Relaxed crystal structures

CaAgBi (P63/mmc), relaxed in r2SCAN+rVV10:
{"group": "P6_3/mmc", "cell": {"a": 4.82, "c": 7.961}, "sites": [["Ca", "2a", 0, 0, 0], ["Ag", "2c", "1/3", "2/3", 0.25], ["Bi", "2d", "1/3", "2/3", 0.75]]}

CsK2Ag3Bi2 (R-3m), relaxed in r2SCAN+rVV10:
{"group": "R-3m", "cell": {"a": 6.251, "c": 23.269}, "sites": [["Cs", "3b", 0, 0, 0.5], ["K", "6c", 0, 0, 0.0834], ["Ag", "9e", 0.5, 0, 0], ["Bi", "6c", 0, 0, 0.2419]]}

Cs3Ag2AuBi2 (C2/m), relaxed in r2SCAN+rVV10:
{"group": "C2/m", "cell": {"a": 11.754, "b": 6.545, "c": 8.721, "beta": 118.01}, "sites": [["Cs", "2d", 0, 0.5, 0.5], ["Cs", "4i", 0.0785, 0, 0.2479], ["Ag", "4e", 0.25, 0.25, 0], ["Au", "2b", 0, 0.5, 0], ["Bi", "4i", 0.248, 0, 0.7412]]}

Cs3LiAg2Bi2 (C2/m), relaxed in r2SCAN+rVV10:
{"group": "C2/m", "cell": {"a": 11.475, "b": 6.774, "c": 8.683, "beta": 115.24}, "sites": [["Cs", "2d", 0, 0.5, 0.5], ["Cs", "4i", 0.0883, 0, 0.261], ["Ag", "4e", 0.25, 0.25, 0], ["Li", "2b", 0, 0.5, 0], ["Bi", "4i", 0.2514, 0, 0.7474]]}
